Relaxed structures from a DFT study of an N vacancy near the interface of SiO2 on Si3N4

They can include metastable forms and reference structures, such as a clean host or a free molecule. Learned potentials proposed many of the starting structures, and made any amorphous part.

A periodic cell (H11N80O75Si97, charge +2, net moment 1 μB), relaxed in r2SCAN:
263
Lattice="11.3 0 0 0 11.3 0 0.0291 0.0511 25.4063" pbc="T T T"
Si 6.864 8.681 0.236
Si 3.156 9.667 0.227
O 6.247 10.193 0.201
N 1.781 6.431 0.302
O 10.538 10.599 0.277
O 8.997 5.893 0.353
N 10.698 7.853 0.401
Si 9.643 2.255 0.645
O 5.017 5.987 0.771
N 4.178 8.377 0.801
N 1.633 9.212 0.838
O 11.111 2.906 0.935
Si 1.192 1.988 1.014
Si 6.164 4.875 1.018
N 3.683 11.103 1.06
N 8.318 3.106 1.27
Si 3.492 3.822 1.275
Si 5.446 10.964 1.329
Si 10.006 6.599 1.39
N 5.128 3.587 1.627
N 6.233 1.058 1.713
O 2.618 2.49 1.654
N 9.257 0.864 1.795
N 6.632 8.02 1.841
Si 10.602 11.115 1.837
Si 1.515 6.076 1.915
N 11.193 5.463 1.977
Si 7.795 1.617 2.079
N 0.707 0.835 2.176
N 2.725 4.926 2.317
N 7.138 5.324 2.391
Si 5.023 8.367 2.358
Si 1.142 9.068 2.502
Si 5.58 2.341 2.691
Si 3.521 10.634 2.701
Si 8.084 3.946 2.767
N 10.877 9.733 2.808
N 5.1 10.062 2.844
Si 7.417 6.957 2.948
N 9.173 7.117 2.891
H 10.116 9.063 2.895
N 1.443 7.471 3.034
N 7.122 2.618 3.398
Si 10.996 4.598 3.448
H 3.653 6.829 3.471
N 2.23 10.008 3.505
Si 0.726 1.661 3.747
N 0.905 3.39 3.732
N 9.513 3.838 3.735
N 4.403 7.469 3.686
Si 2.394 4.23 3.842
H 9.813 1.938 4.133
N 10.513 1.266 4.43
Si 9.677 6.715 4.533
N 11.176 5.967 4.636
N 6.842 7.395 4.576
N 2.107 1.047 4.734
N 2.447 5.656 4.714
Si 1.35 6.894 4.71
N 3.399 3.509 5.056
N 8.448 5.555 5.101
Si 1.903 10.614 5.103
H 7.405 2.467 5.227
Si 5.264 7.212 5.163
Si 9.034 4.021 5.46
Si 3.215 1.977 5.568
N 0.344 10.43 5.674
Si 10.289 0.321 5.788
N 9.29 7.78 5.84
Si 7.807 6.851 5.923
N 8.071 2.705 5.966
Si 3.314 5.038 5.996
N 4.892 5.656 6.014
N 1.863 7.683 6.193
N 3.097 10.118 6.227
N 8.929 10.692 6.278
H 10.866 4.984 6.373
H 5.555 10.726 6.397
N 10.19 4.282 6.649
N 5.079 8.274 6.556
N 4.135 1.522 6.844
Si 3.369 8.488 6.805
Si 9.305 9.087 6.896
Si 4.291 11.083 7.023
N 10.769 0.869 7.304
N 2.283 5.171 7.386
Si 5.817 5.273 7.447
N 7.025 6.552 7.396
Si 0.367 10.647 7.394
Si 7.494 2.476 7.57
N 6.091 3.542 7.684
N 7.708 9.159 7.74
Si 1.809 6.797 7.757
Si 7.992 10.898 7.772
N 6.792 0.868 7.932
Si 6.349 8.128 7.88
N 10.772 9.289 7.943
N 1.658 0.21 8.148
Si 4.734 2.594 8.237
Si 10.274 3.785 8.249
N 0.625 3.153 8.261
N 3.164 7.681 8.325
Si 0.545 1.492 8.443
N 8.95 2.7 8.509
Si 1.976 4.074 8.674
N 4.23 10.811 8.731
N 4.912 5.547 8.849
N 3.295 3.115 8.948
N 0.566 6.951 8.942
N 8.895 11.17 9.198
Si 5.676 0.354 9.278
Si 0.229 8.608 9.317
Si 4.298 7.015 9.462
N 5.624 8.139 9.474
Si 2.595 10.956 9.469
Si 9.41 1.468 9.624
N 10.23 4.841 9.592
H 5.296 5.012 9.623
N 5.11 1.838 9.786
N 1.684 9.544 9.875
N 11.096 1.269 9.986
H 9.381 4.802 10.137
N 1.707 4.843 10.186
Si 0.237 5.74 10.227
N 6.497 10.622 10.299
Si 3.564 2.289 10.49
N 2.412 0.986 10.684
Si 8.073 11.166 10.702
N 10.888 8.688 10.897
Si 5.872 9.128 10.87
N 8.438 1.575 11.004
N 3.862 6.494 11.044
H 8.786 7.047 11.045
Si 0.637 0.859 11.411
Si 2.925 5.023 11.386
Si 1.162 9.209 11.484
N 3.664 3.478 11.751
N 11.153 6.255 11.848
Si 9.954 7.543 11.784
O 7.048 8.736 11.946
N 4.46 9.185 11.911
Si 3.761 7.646 12.333
N 0.944 10.674 12.291
N 8.715 10.751 12.253
N 2.027 8.006 12.398
Si 9.082 1.17 12.525
N 10.784 1.603 12.611
O 2.221 5.416 12.802
O 5.611 4.752 12.933
Si 1.138 6.614 12.953
Si 7.438 9.938 13.025
N 6.092 11.071 13.034
Si 4.545 3.55 13.293
N 9.61 8.169 13.334
Si 4.608 10.261 13.326
H 10.189 8.978 13.541
O 3.259 11.15 13.518
O 5.421 2.249 13.604
O 8.05 1.632 13.707
N 4.651 7.062 13.757
Si 1.704 10.753 13.821
Si 6.011 5.972 13.925
O 7.46 6.758 13.903
Si 6.511 1.146 13.981
Si 0.129 1.901 14.151
O 1.243 3.062 14.161
O 0.82 6.885 14.526
Si 8.413 7.945 14.54
O 0.896 0.557 14.642
O 3.623 3.764 14.646
O 1.542 9.418 14.678
N 7.565 9.444 14.666
N 4.838 9.556 14.903
O 10.286 2.242 15.215
O 6.183 5.167 15.331
Si 4.51 7.926 15.255
Si 2.261 3.288 15.422
O 6.382 0.528 15.488
Si 1.527 8.017 15.471
Si 6.279 10.187 15.648
O 3.045 7.616 15.846
O 9.127 7.777 15.973
O 2.437 1.866 16.237
O 5.641 7.417 16.326
O 1.516 4.353 16.441
Si 6.329 5.983 16.719
Si 10.248 2.009 16.811
O 10.499 5.784 16.818
O 0.797 8.245 16.881
O 8.751 1.554 17.137
Si 9.305 6.785 17.234
O 0.087 0.966 17.262
O 7.826 6.101 17.33
O 6.156 9.948 17.253
Si 1.693 0.9 17.369
Si 0.211 4.665 17.398
O 1.972 10.577 17.474
O 10.585 3.365 17.591
O 5.465 5.164 17.77
Si 1.214 9.261 18.088
O 4.684 2.81 18.345
Si 7.972 1.796 18.521
O 7.28 3.261 18.566
Si 5.828 10.779 18.61
O 4.373 0.172 18.732
O 6.837 0.706 18.702
O 2.261 1.585 18.729
Si 5.806 3.92 18.726
O 9.67 7.504 18.656
O 11.097 9.715 18.738
O 0.624 5.132 18.878
Si 3.834 1.657 19.103
O 2.1 8.394 19.167
Si 9.972 8.85 19.521
O 9.056 1.509 19.684
O 8.558 9.596 19.75
O 6.018 9.851 19.935
O 5.753 4.603 20.19
O 3.862 6.558 20.189
Si 2.523 7.458 20.434
Si 0.759 4.977 20.474
O 3.958 2.123 20.649
O 1.853 3.807 20.708
Si 7.367 9.868 20.829
O 1.34 6.438 20.93
O 10.585 8.737 21.038
Si 4.854 5.609 21.074
Si 8.96 1.005 21.213
O 10.674 4.546 21.265
O 7.658 0.045 21.48
Si 3.157 3.246 21.479
O 10.227 0.074 21.604
O 2.898 8.453 21.678
O 8.953 2.42 22.016
O 3.991 4.556 21.973
O 5.8 6.534 21.995
O 7.278 8.74 21.998
Si 10.812 9.958 22.1
Si 10.05 3.551 22.416
O 1.093 10.253 22.353
O 2.679 2.443 22.781
Si 6.824 7.435 22.845
Si 2.16 9.177 22.892
O 11.274 2.66 22.982
O 8.118 6.543 23.274
O 10.111 9.443 23.472
Si 1.412 2.915 23.62
O 9.354 4.343 23.666
O 1.455 4.598 23.706
O 1.264 8.099 23.733
O 3.678 6.565 23.978
O 3.195 9.79 24.013
Si 8.357 5.386 24.385
N 6.122 7.844 24.379
Si 2.547 5.491 24.513
H 9.543 1.822 24.683
O 1.535 1.867 24.869
O 6.933 4.8 24.964
O 3.373 4.244 25.146
Si 4.714 7.194 25.082
Si 9.958 9.281 25.054
Si 1.04 7.931 25.311
O 8.435 8.983 25.401

A periodic cell (H11N80O75Si97, charge +4, net moment 1 μB), relaxed in r2SCAN:
263
Lattice="11.3 0 0 0 11.3 0 0.0291 0.0511 25.4063" pbc="T T T"
O 8.424 8.919 0.014
Si 6.88 8.67 0.233
Si 3.165 9.661 0.22
O 6.262 10.18 0.204
N 1.798 6.425 0.292
O 10.557 10.586 0.275
O 8.995 5.883 0.368
N 10.712 7.845 0.406
Si 9.662 2.231 0.615
O 5.02 5.987 0.784
N 4.191 8.37 0.801
N 1.645 9.205 0.837
O 11.116 2.898 0.937
Si 1.2 1.98 1.008
Si 6.157 4.866 1.01
N 3.691 11.093 1.063
N 8.325 3.075 1.225
Si 3.501 3.808 1.267
Si 5.45 10.947 1.323
Si 10.026 6.587 1.378
N 5.135 3.576 1.63
N 6.232 1.042 1.709
O 2.619 2.485 1.663
N 9.273 0.851 1.795
Si 10.618 11.1 1.829
Si 1.539 6.073 1.902
N 6.652 8.011 1.852
Si 7.8 1.589 2.045
N 11.214 5.463 1.973
N 0.712 0.831 2.179
N 2.742 4.92 2.313
N 7.15 5.3 2.386
Si 5.036 8.353 2.351
Si 1.153 9.061 2.495
Si 5.594 2.329 2.688
Si 8.095 3.914 2.704
Si 3.53 10.609 2.696
N 10.888 9.725 2.814
N 5.109 10.044 2.847
Si 7.436 6.929 2.923
N 9.187 7.077 2.917
H 10.125 9.055 2.873
N 1.463 7.465 3.027
N 7.151 2.6 3.377
Si 11.011 4.606 3.433
H 3.717 6.773 3.458
N 2.236 10.001 3.51
Si 0.732 1.666 3.737
N 0.908 3.397 3.741
N 9.505 3.866 3.707
N 4.443 7.441 3.687
Si 2.407 4.227 3.832
H 9.76 1.771 3.988
N 10.518 1.28 4.436
Si 9.723 6.741 4.548
N 11.203 5.967 4.647
N 6.892 7.258 4.597
N 2.099 1.05 4.742
N 2.471 5.655 4.71
Si 1.383 6.897 4.693
N 3.404 3.506 5.056
Si 1.907 10.615 5.097
H 7.401 2.403 5.21
Si 5.283 7.161 5.166
N 8.558 5.532 5.268
Si 9.048 3.912 5.402
Si 3.231 1.968 5.55
N 0.35 10.434 5.682
Si 10.294 0.319 5.779
N 9.307 7.796 5.858
N 8.059 2.656 5.956
Si 3.318 5.026 5.994
N 4.899 5.639 6.035
Si 7.845 6.857 5.989
N 1.879 7.692 6.177
N 3.104 10.126 6.231
H 10.924 4.904 6.281
N 8.931 10.7 6.282
H 5.562 10.713 6.429
N 5.103 8.261 6.533
N 10.217 4.241 6.602
N 4.141 1.522 6.841
Si 3.386 8.493 6.779
Si 9.322 9.108 6.912
Si 4.292 11.088 7.032
N 10.768 0.887 7.294
N 2.277 5.184 7.379
N 7.03 6.553 7.433
Si 0.379 10.666 7.393
Si 5.818 5.27 7.468
Si 7.475 2.473 7.568
N 6.086 3.541 7.684
Si 1.816 6.818 7.74
N 7.718 9.165 7.751
Si 7.993 10.906 7.773
N 6.791 0.872 7.943
Si 6.353 8.138 7.878
N 10.78 9.315 7.955
N 1.657 0.24 8.157
Si 4.716 2.598 8.228
N 0.583 3.195 8.243
Si 10.241 3.821 8.263
N 3.178 7.692 8.307
Si 0.534 1.515 8.428
N 8.935 2.729 8.505
Si 1.966 4.099 8.666
N 4.227 10.823 8.744
N 3.265 3.112 8.936
N 4.906 5.542 8.865
N 0.58 6.977 8.938
N 8.901 11.192 9.2
Si 5.67 0.37 9.285
Si 0.24 8.631 9.32
Si 4.294 7.021 9.453
N 5.622 8.146 9.466
Si 2.595 10.977 9.474
Si 9.408 1.494 9.622
N 10.198 4.91 9.565
H 5.293 5.018 9.646
N 5.098 1.856 9.784
N 1.693 9.559 9.88
N 11.101 1.321 9.981
H 9.346 4.886 10.11
N 1.683 4.848 10.184
Si 0.231 5.776 10.216
N 6.498 10.637 10.305
Si 3.552 2.305 10.488
N 2.413 0.999 10.701
Si 8.075 11.187 10.701
Si 5.874 9.136 10.848
N 10.891 8.714 10.9
N 8.437 1.592 11.004
N 3.843 6.509 11.036
H 8.774 7.088 11.053
Si 0.638 0.895 11.414
Si 2.909 5.034 11.381
Si 1.163 9.236 11.488
N 3.643 3.493 11.748
N 11.149 6.281 11.841
Si 9.952 7.573 11.782
O 7.035 8.739 11.944
N 4.456 9.192 11.893
Si 3.738 7.657 12.318
N 0.946 10.704 12.288
N 8.702 10.772 12.266
N 2.02 8.033 12.419
Si 9.078 1.199 12.528
N 10.777 1.63 12.61
O 2.224 5.445 12.802
O 5.588 4.752 12.93
Si 1.128 6.628 12.958
Si 7.419 9.949 13
N 6.074 11.085 13.028
Si 4.51 3.558 13.297
N 9.599 8.188 13.344
Si 4.597 10.271 13.268
O 5.379 2.245 13.599
H 10.243 8.925 13.622
O 3.24 11.069 13.622
O 8.026 1.656 13.698
N 4.671 7.08 13.752
Si 1.641 10.754 13.845
Si 6.023 5.953 13.918
O 7.456 6.758 13.869
Si 6.494 1.172 13.97
Si 0.112 1.94 14.158
O 1.224 3.099 14.174
O 0.795 6.878 14.528
Si 8.411 7.911 14.54
O 0.883 0.596 14.64
O 3.605 3.784 14.65
O 1.377 9.424 14.68
N 7.487 9.405 14.656
N 4.911 9.517 14.865
O 10.254 2.254 15.21
O 6.203 5.17 15.325
Si 4.501 7.869 15.272
Si 2.244 3.306 15.443
O 6.376 0.54 15.48
Si 1.456 8.032 15.479
Si 6.306 10.226 15.702
O 3.013 7.711 15.803
O 9.101 7.786 15.977
O 2.422 1.877 16.239
O 5.613 7.39 16.346
O 1.51 4.376 16.457
Si 6.33 5.956 16.738
Si 10.229 2.018 16.813
O 10.489 5.797 16.813
O 0.779 8.228 16.91
O 8.735 1.552 17.137
O 0.071 0.973 17.247
O 7.821 6.108 17.336
Si 9.302 6.791 17.253
O 6.109 9.951 17.27
Si 1.676 0.905 17.373
Si 0.197 4.677 17.413
O 1.958 10.576 17.45
O 10.57 3.376 17.584
O 5.45 5.129 17.755
Si 1.208 9.269 18.105
O 4.672 2.787 18.338
Si 7.964 1.79 18.531
O 7.267 3.252 18.569
O 6.827 0.695 18.688
O 2.242 1.579 18.734
Si 5.789 3.896 18.735
O 9.663 7.522 18.658
O 11.09 9.73 18.741
Si 5.806 10.782 18.658
O 4.35 0.16 18.759
O 0.599 5.144 18.891
Si 3.813 1.653 19.116
O 2.107 8.405 19.168
Si 9.968 8.865 19.533
O 9.048 1.498 19.686
O 8.551 9.603 19.755
O 6.014 9.843 19.959
O 5.736 4.598 20.185
O 3.867 6.565 20.187
Si 2.529 7.464 20.439
Si 0.756 4.987 20.488
O 3.954 2.132 20.651
O 1.852 3.817 20.707
Si 7.371 9.867 20.85
O 1.343 6.448 20.932
O 10.59 8.743 21.04
Si 4.852 5.612 21.077
Si 8.957 1.007 21.223
O 10.675 4.556 21.284
O 7.653 0.049 21.49
Si 3.154 3.255 21.483
O 10.224 0.076 21.611
O 2.907 8.462 21.676
O 8.952 2.426 22.015
O 3.986 4.565 21.98
O 5.812 6.529 21.992
O 7.294 8.736 22.013
Si 10.817 9.963 22.104
Si 10.053 3.549 22.423
O 1.097 10.26 22.358
O 2.682 2.441 22.78
Si 6.838 7.423 22.845
Si 2.167 9.184 22.888
O 11.274 2.651 22.984
O 8.132 6.532 23.278
O 10.113 9.436 23.471
Si 1.413 2.905 23.616
O 9.365 4.326 23.69
O 1.458 4.588 23.711
O 1.272 8.102 23.729
O 3.693 6.557 23.973
O 3.207 9.788 24.011
Si 8.364 5.375 24.387
N 6.138 7.828 24.385
Si 2.561 5.48 24.5
H 9.58 1.771 24.663
O 1.542 1.857 24.868
O 6.934 4.797 24.966
Si 9.969 9.271 25.049
O 3.39 4.236 25.141
Si 4.724 7.185 25.078
Si 1.054 7.924 25.303

A periodic cell (H11N80O75Si97, charge +3), relaxed in r2SCAN:
263
Lattice="11.3 0 0 0 11.3 0 0.0291 0.0511 25.4063" pbc="T T T"
O 8.332 8.948 0.074
N 1.73 6.38 0.294
Si 6.782 8.748 0.34
Si 3.081 9.683 0.327
O 10.471 10.557 0.277
O 8.927 5.824 0.393
N 10.632 7.792 0.392
O 6.155 10.252 0.367
Si 9.551 2.174 0.648
N 1.546 9.155 0.846
Si 1.138 1.921 0.929
O 11.038 2.807 0.892
O 4.993 5.988 0.869
N 4.111 8.391 0.911
Si 6.09 4.824 1.102
N 3.55 11.142 1.159
N 8.254 3.05 1.298
Si 3.468 3.765 1.306
Si 9.967 6.533 1.384
Si 5.298 10.997 1.489
O 2.532 2.458 1.616
N 9.186 0.814 1.838
N 5.072 3.547 1.807
Si 10.536 11.056 1.837
N 6.126 1.053 1.947
Si 1.473 6.011 1.898
N 11.151 5.387 1.963
N 6.558 8.09 1.965
N 0.692 0.744 2.089
Si 7.719 1.587 2.161
N 2.692 4.892 2.318
N 7.116 5.302 2.437
Si 4.922 8.468 2.482
Si 1.063 8.977 2.501
Si 8.068 3.913 2.771
N 10.795 9.671 2.814
Si 7.378 6.945 2.949
N 9.143 7.054 2.914
H 10.016 9.02 2.868
Si 3.291 10.857 2.867
Si 5.528 2.333 2.981
N 1.38 7.377 3.017
N 4.888 10.14 2.988
Si 11.013 4.528 3.432
N 7.148 2.634 3.504
H 3.667 6.785 3.507
N 2.137 9.825 3.504
Si 0.886 1.581 3.615
N 0.933 3.322 3.714
N 9.515 3.807 3.741
Si 2.4 4.203 3.847
N 4.378 7.455 3.77
H 10.034 1.974 4.07
N 2.607 0.843 4.224
N 10.68 1.255 4.397
Si 9.7 6.674 4.527
N 11.184 5.901 4.645
N 6.863 7.268 4.633
N 2.451 5.625 4.731
Si 1.356 6.852 4.689
Si 3.958 1.913 4.944
Si 1.989 10.536 5.034
N 3.361 3.464 5.059
H 7.514 2.363 5.204
N 8.516 5.501 5.234
Si 5.262 7.117 5.192
Si 9.075 3.918 5.442
N 0.453 10.525 5.67
Si 10.357 0.344 5.75
N 9.322 7.753 5.84
N 8.159 2.595 5.977
Si 3.31 4.946 5.982
N 4.887 5.602 6.049
Si 7.85 6.823 5.986
N 1.872 7.673 6.181
N 3.15 10.09 6.208
H 10.923 4.926 6.324
N 9.005 10.682 6.253
H 5.627 10.582 6.411
N 4.305 1.491 6.6
N 10.241 4.24 6.641
N 5.104 8.197 6.58
Si 3.383 8.478 6.78
Si 9.363 9.08 6.87
Si 4.359 11.089 6.936
N 10.784 0.894 7.292
N 2.285 5.167 7.375
N 7.048 6.527 7.443
Si 0.427 10.683 7.372
Si 5.835 5.239 7.467
Si 7.519 2.456 7.56
N 6.117 3.517 7.624
Si 1.826 6.79 7.729
N 7.76 9.147 7.721
Si 8.054 10.884 7.74
N 6.86 0.84 7.915
Si 6.396 8.115 7.898
N 10.834 9.311 7.911
N 1.694 0.251 8.132
Si 4.722 2.527 8.065
N 0.586 3.193 8.293
Si 10.251 3.823 8.284
N 3.189 7.674 8.316
Si 0.566 1.512 8.415
N 8.953 2.728 8.531
Si 2 4.076 8.647
N 4.262 10.845 8.662
N 3.286 3.05 8.833
N 4.927 5.519 8.866
N 0.597 6.962 8.928
Si 5.711 0.357 9.233
N 8.937 11.173 9.193
Si 0.278 8.623 9.291
Si 2.649 10.987 9.427
Si 4.333 7.003 9.459
N 5.652 8.139 9.474
Si 9.438 1.481 9.618
N 10.225 4.904 9.594
H 5.285 4.968 9.641
N 5.142 1.855 9.683
N 1.742 9.555 9.844
N 11.135 1.285 9.966
H 9.38 4.893 10.15
N 1.735 4.836 10.166
Si 0.273 5.762 10.214
N 6.517 10.632 10.28
Si 3.617 2.302 10.414
N 2.461 1.002 10.661
Si 8.093 11.172 10.697
N 10.948 8.707 10.88
Si 5.901 9.138 10.863
N 8.467 1.574 10.995
N 3.882 6.502 11.038
H 8.828 7.091 11.029
Si 0.69 0.878 11.399
Si 2.955 5.025 11.37
Si 1.226 9.22 11.466
N 3.712 3.487 11.691
N 11.196 6.286 11.832
Si 9.994 7.575 11.778
O 7.078 8.741 11.934
N 4.49 9.192 11.9
N 8.743 10.752 12.243
Si 3.797 7.653 12.328
N 1.009 10.689 12.265
N 2.067 8.015 12.387
Si 9.12 1.172 12.516
N 10.822 1.609 12.592
O 2.248 5.417 12.785
O 5.63 4.764 12.921
Si 1.179 6.625 12.953
Si 7.466 9.939 13.017
N 6.124 11.075 13.018
Si 4.569 3.55 13.262
N 9.64 8.183 13.332
Si 4.64 10.27 13.31
O 3.296 11.154 13.526
O 5.453 2.251 13.562
H 10.256 8.95 13.587
O 8.08 1.636 13.687
N 4.687 7.074 13.752
Si 1.736 10.764 13.822
Si 6.044 5.968 13.925
O 7.488 6.765 13.895
Si 6.541 1.156 13.963
Si 0.146 1.913 14.147
O 1.249 3.081 14.162
O 0.858 6.903 14.518
Si 8.443 7.944 14.544
O 0.914 0.564 14.622
O 3.639 3.753 14.605
O 1.568 9.423 14.661
N 7.577 9.441 14.659
N 4.882 9.553 14.885
O 10.283 2.227 15.193
O 6.206 5.166 15.328
Si 4.542 7.921 15.263
Si 2.282 3.298 15.418
O 6.406 0.538 15.468
Si 1.55 8.035 15.482
Si 6.31 10.204 15.663
O 3.074 7.635 15.843
O 9.161 7.801 15.971
O 2.447 1.871 16.221
O 5.683 7.417 16.315
O 1.56 4.376 16.438
Si 6.372 5.98 16.722
Si 10.252 2.035 16.801
O 10.554 5.823 16.793
O 0.818 8.271 16.883
O 8.75 1.61 17.142
O 0.093 0.994 17.25
Si 9.35 6.802 17.235
O 7.878 6.1 17.298
O 6.154 9.964 17.254
Si 1.698 0.923 17.374
Si 0.246 4.693 17.392
O 10.607 3.401 17.548
O 1.966 10.599 17.485
O 5.513 5.183 17.784
Si 1.204 9.288 18.111
O 4.709 2.843 18.339
Si 7.986 1.811 18.546
O 7.297 3.277 18.644
Si 5.832 10.798 18.624
O 4.382 0.204 18.724
O 6.852 0.714 18.682
O 2.275 1.626 18.717
O 9.689 7.513 18.66
O 11.072 9.732 18.735
Si 5.822 3.947 18.769
O 0.619 5.154 18.881
Si 3.849 1.693 19.095
O 2.081 8.425 19.193
Si 9.97 8.855 19.548
O 9.078 1.473 19.685
O 8.539 9.556 19.803
O 6.008 9.861 19.938
O 5.732 4.655 20.218
O 3.835 6.595 20.224
Si 0.736 5.004 20.483
Si 2.495 7.494 20.473
O 3.971 2.169 20.633
O 1.834 3.835 20.703
O 1.31 6.465 20.942
Si 7.34 9.863 20.866
Si 4.822 5.646 21.115
O 10.61 8.748 21.051
Si 8.945 1 21.227
O 10.645 4.572 21.271
O 7.632 0.054 21.482
Si 3.139 3.268 21.468
O 10.194 0.065 21.656
O 2.862 8.493 21.715
O 8.918 2.434 21.992
O 3.959 4.574 21.994
O 5.736 6.572 22.064
O 7.213 8.765 22.062
Si 10.782 9.948 22.149
Si 9.997 3.575 22.412
O 1.048 10.266 22.45
O 2.641 2.419 22.729
Si 6.749 7.473 22.932
O 11.222 2.691 22.985
Si 2.13 9.185 22.957
O 8.022 6.552 23.361
O 10.031 9.391 23.483
Si 1.384 2.898 23.578
O 9.261 4.343 23.656
O 1.484 4.567 23.715
O 1.225 8.065 23.731
O 3.682 6.565 24.054
O 3.148 9.777 24.103
Si 8.259 5.35 24.423
Si 2.567 5.455 24.536
N 6.058 7.897 24.477
H 9.411 1.748 24.686
O 1.51 1.823 24.799
O 6.848 4.752 25.034
Si 9.881 9.235 25.068
O 3.417 4.22 25.177
Si 4.671 7.209 25.196
Si 0.986 7.882 25.303
